Relaxed surfaces of AsRh2Si3Ir2 (P21/c)

Miller indices refer to the conventional cell with roughly a = 15.0 Å, b = 5.6 Å, c = 7.1 Å, beta = 127.3°. A slab's termination, or an adsorbate's site, needn't be the most stable one. Unless it was free, the lattice is the bulk crystal's, which may come from another functional.

A (100) slab (4 As, 8 Ir, 8 Rh and 12 Si atoms), relaxed in r2SCAN:
32
Lattice="5.5712 0 0 0 7.0958 0 0 0 24.7748" pbc="T T F"
As 4.567 0.939 7.232
As 3.79 4.487 7.232
Rh 2.768 2.407 8.221
Rh 0.018 5.955 8.221
Rh 5.495 2.997 8.466
Rh 2.862 6.545 8.466
Si 1.032 0.927 8.938
Si 1.754 4.475 8.938
Si 3.81 3.125 10.144
Si 4.547 6.673 10.144
Ir 2.769 1.069 10.936
Ir 0.016 4.617 10.936
Ir 5.558 1.585 11.097
Ir 2.799 5.133 11.097
Si 1.749 3.095 11.828
Si 1.037 6.643 11.828
Si 3.823 1.824 12.946
Si 4.534 5.372 12.946
Ir 0.014 3.335 13.677
Ir 2.772 6.883 13.677
Ir 5.555 0.303 13.839
Ir 2.802 3.851 13.839
Si 1.762 1.794 14.631
Si 1.024 5.342 14.631
Si 3.817 0.445 15.837
Si 4.54 3.993 15.837
Rh 0.076 1.922 16.309
Rh 2.709 5.47 16.309
Rh 2.803 2.512 16.554
Rh 5.554 6.06 16.554
As 1.782 0.433 17.543
As 1.004 3.981 17.543
